CdSiPSb (I212121)

This crystal was modelled from CdSiPAs (I212121; itself a constructed crystal) by replacing As by Sb.

Method
Our DFT code relaxed the cell in r2SCAN, with our DFT code's soft PAW datasets, plane waves to 500 eV, Gaussian smearing of 0.02 eV. That geometry also served for the hybrid HSE06 (our DFT code). A copy was also relaxed with PBEsol (our DFT code) and the machine-learned potential MACE-MPA-0.

Computing times, on virtual CPUs of a shared AMD EPYC server
Method | k-points | One run
r2SCAN (our DFT code) | 6×6×6 | 83 s on 1 CPU
r2SCAN (GPAW) | 6×6×6 | not given
PBEsol (our DFT code) | 6×6×6 | 42 s on 1 CPU
mBJ (VASP) | 6×6×6 | not given
rMGGAC (VASP) | 6×6×6 | not given
B3PW91 (VASP) | 3×3×3 | not given
HSE06 (our DFT code) | 3×3×3 | 45 s on 1 CPU
MACE-MPA-0 | n/a | under 1 s on 1 CPU
One run is the wall time to compute the 8-atom cell from scratch, at fixed geometry with those k-points, plus any analysis of its bands, orbitals and charges, which differs between methods.

Spin-orbit coupling is left out of the properties listed below, though the crystal holds Sb. The formation energy's elemental references include orthorhombic P.

Structure
Orthorhombic, I212121 (No. 24), with a = 5.904 Å, b = 6.126 Å, c = 11.278 Å
Si 4c (0, 1/4, 0.1111)
P 4b (1/4, 0.449, 0)
Sb 4a (0.224, 0, 1/4)
Cd 4c (0, 1/4, 0.6058)

Cd has 2 P at 2.65 and 2 Sb at 2.77 Å; Si has 2 P at 2.29 and 2 Sb at 2.56 Å.

Properties
Property | r2SCAN | HSE06 | PBEsol | MACE-MPA-0
Band gap (eV) | 0.78 | 1.10 | 0.39 | n/a
Formation energy (eV/atom) | −0.081 | n/a | −0.008 | −0.035
Volume per atom (Å³) | 25.49 | n/a | 25.00 | 26.07
Bulk modulus (GPa) | n/a | n/a | 63 | 55
Harmonic-mean electron mass (m_e) | 0.131 | n/a | 0.084 | n/a
Harmonic-mean hole mass (m_e) | 0.22 | n/a | 0.15 | n/a
Shear modulus (GPa) | n/a | n/a | 29 | 18

In r2SCAN the gap is direct; the valence edge is mainly Sb p and P p. The hybrid B3PW91 in the program VASP disagrees on the band gap, giving 1.45 eV.

Stability
At 0 K, PBEsol finds no imaginary vibration at the zone centre.